Relaxed structures: Fm-3m Cu(100) on Fm-3m Fe3Si(100)

5 cells of Cu(100) on 2 of Fe3Si(100), with [031] along [001]; the film is strained by −0.6% and −0.6% in the plane and +0.9% along its normal. The learned potential PET-MAD placed the film on the substrate, for up to three pairs of terminations. DFT then relaxed up to 6 Å on each side of the interface, with the rest of the substrate held and the rest of the film rigid, and the same atoms of each slab alone.

The interface (Cu35Fe30Si10), relaxed in r2SCAN+rVV10:
75
Lattice="3.9658 3.9658 0 -3.9658 3.9658 0 0 0 38.4" pbc="T T F"
Si 0 0 6.596
Fe -1.983 1.983 6.596
Fe 1.983 1.983 6.596
Si 0 3.966 6.596
Fe 0 1.983 7.998
Fe -1.983 3.966 7.998
Fe 1.983 3.966 7.998
Fe 0 5.949 7.998
Fe 0 0 9.4
Si -1.983 1.983 9.4
Si 1.983 1.983 9.4
Fe 0 3.966 9.4
Fe 0 1.983 10.802
Fe -1.983 3.966 10.802
Fe 1.983 3.966 10.802
Fe 0 5.949 10.802
Si 0 0 12.204
Fe -1.983 1.983 12.204
Fe 1.983 1.983 12.204
Si 0 3.966 12.204
Fe 0 1.983 13.606
Fe -1.983 3.966 13.606
Fe 1.983 3.966 13.606
Fe 0 5.949 13.606
Si 1.982 1.986 15.005
Fe 0.003 3.965 15.005
Fe 3.963 3.967 15.007
Si 1.982 5.945 14.998
Fe -0.012 1.987 16.414
Fe -1.979 3.955 16.405
Fe 1.98 3.977 16.416
Fe 0.01 5.944 16.407
Si 0 7.921 17.734
Fe 1.981 1.989 17.767
Si 0.002 3.974 17.758
Fe 1.982 5.942 17.835
Fe -2.009 4.005 19.25
Fe 0.04 1.962 19.341
Fe 2.008 3.922 19.352
Fe -0.044 5.967 19.353
Cu -1.868 2.177 20.88
Cu -0.225 4.093 20.987
Cu -2.122 5.734 21.012
Cu -3.711 3.788 21.051
Cu 2 3.988 21.732
Cu -1.945 3.991 22.909
Cu 1.174 5.658 23.134
Cu -0.309 0.884 23.16
Cu 0.37 3.156 23.168
Cu -1.106 6.319 23.162
Cu 1.246 1.61 24.913
Cu -1.183 2.426 24.912
Cu 2.015 4.006 24.877
Cu -0.372 4.774 24.909
Cu 0.439 7.194 24.909
Cu -0.364 0.829 26.698
Cu 0.429 3.208 26.698
Cu -1.951 4.002 26.698
Cu 1.222 5.588 26.698
Cu -1.158 6.381 26.698
Cu 1.222 1.622 28.468
Cu -1.157 2.416 28.468
Cu 2.015 4.002 28.468
Cu -0.364 4.795 28.468
Cu 0.429 7.174 28.468
Cu -0.366 0.827 30.259
Cu 0.427 3.206 30.259
Cu -1.952 3.999 30.259
Cu 1.22 5.586 30.259
Cu -1.159 6.379 30.259
Cu 1.221 1.619 31.992
Cu -1.158 2.412 31.992
Cu 2.014 3.998 31.992
Cu -0.365 4.792 31.992
Cu 0.428 7.171 31.992

The strained slab of Fm-3m Cu(100) alone (Cu35), relaxed in r2SCAN+rVV10:
35
Lattice="3.9658 3.9658 0 -3.9658 3.9658 0 0 0 24" pbc="T T F"
Cu 1.199 1.605 6.673
Cu -1.18 2.399 6.673
Cu 1.992 3.985 6.672
Cu -0.387 4.779 6.673
Cu 0.407 7.158 6.673
Cu -0.387 0.812 8.416
Cu 0.407 3.192 8.416
Cu -1.973 3.986 8.416
Cu 1.199 5.572 8.416
Cu -1.18 6.365 8.416
Cu 1.199 1.606 10.211
Cu -1.18 2.399 10.211
Cu 1.993 3.986 10.211
Cu -0.387 4.779 10.211
Cu 0.406 7.158 10.211
Cu -0.387 0.813 12.003
Cu 0.407 3.193 12.003
Cu -1.973 3.986 12.003
Cu 1.2 5.572 12.003
Cu -1.18 6.365 12.003
Cu 1.2 1.607 13.773
Cu -1.179 2.4 13.773
Cu 1.993 3.986 13.773
Cu -0.386 4.779 13.773
Cu 0.407 7.159 13.773
Cu -0.388 0.811 15.564
Cu 0.405 3.191 15.564
Cu -1.974 3.984 15.564
Cu 1.198 5.57 15.564
Cu -1.181 6.363 15.564
Cu 1.199 1.603 17.297
Cu -1.18 2.397 17.297
Cu 1.992 3.983 17.297
Cu -0.387 4.776 17.297
Cu 0.406 7.155 17.297

The interface (Cu35Fe30Si10), relaxed in r2SCAN+rVV10:
75
Lattice="3.9658 3.9658 0 -3.9658 3.9658 0 0 0 38.4" pbc="T T F"
Fe 0 1.983 6.556
Fe -1.983 3.966 6.556
Fe 1.983 3.966 6.556
Fe 0 5.949 6.556
Fe 0 0 7.958
Si -1.983 1.983 7.958
Si 1.983 1.983 7.958
Fe 0 3.966 7.958
Fe 0 1.983 9.361
Fe -1.983 3.966 9.361
Fe 1.983 3.966 9.361
Fe 0 5.949 9.361
Si 0 0 10.763
Fe -1.983 1.983 10.763
Fe 1.983 1.983 10.763
Si 0 3.966 10.763
Fe 0 1.983 12.165
Fe -1.983 3.966 12.165
Fe 1.983 3.966 12.165
Fe 0 5.949 12.165
Fe 0 0 13.567
Si -1.983 1.983 13.567
Si 1.983 1.983 13.567
Fe 0 3.966 13.567
Fe 0 1.983 14.964
Fe -1.983 3.966 14.964
Fe 1.983 3.966 14.964
Fe 0 5.949 14.964
Si 0.001 0.001 16.365
Fe -1.983 1.984 16.361
Fe 1.983 1.983 16.361
Si -0.001 3.966 16.369
Fe 0.003 1.986 17.793
Fe -1.981 3.964 17.794
Fe 1.981 3.97 17.79
Fe -0.003 5.948 17.791
Si -1.981 1.985 19.103
Si 1.98 1.984 19.104
Fe 3.964 3.964 19.146
Fe 0.003 3.971 19.211
Cu 0.743 2.339 21.113
Cu -1.662 3.252 21.101
Cu 1.647 4.737 21.118
Cu -0.743 5.648 21.107
Cu -0.007 0.032 21.496
Cu -0.006 3.994 22.898
Cu -0.819 1.669 23.02
Cu 2.324 3.181 23.02
Cu -2.332 4.808 23.018
Cu 0.808 6.325 23.019
Cu -0.005 0.031 24.772
Cu 0.774 2.413 24.797
Cu -1.588 3.217 24.797
Cu 1.577 4.775 24.796
Cu -0.783 5.579 24.797
Cu -0.798 1.617 26.59
Cu 2.375 3.203 26.59
Cu -0.005 3.996 26.59
Cu -2.384 4.789 26.59
Cu 0.788 6.376 26.59
Cu -0.005 0.031 28.36
Cu 0.788 2.41 28.36
Cu -1.591 3.204 28.36
Cu 1.582 4.79 28.36
Cu -0.798 5.583 28.36
Cu -0.8 1.615 30.15
Cu 2.373 3.201 30.15
Cu -0.006 3.994 30.15
Cu -2.386 4.787 30.15
Cu 0.787 6.374 30.15
Cu -0.005 0.027 31.884
Cu 0.788 2.407 31.884
Cu -1.592 3.2 31.884
Cu 1.581 4.786 31.884
Cu -0.799 5.58 31.884
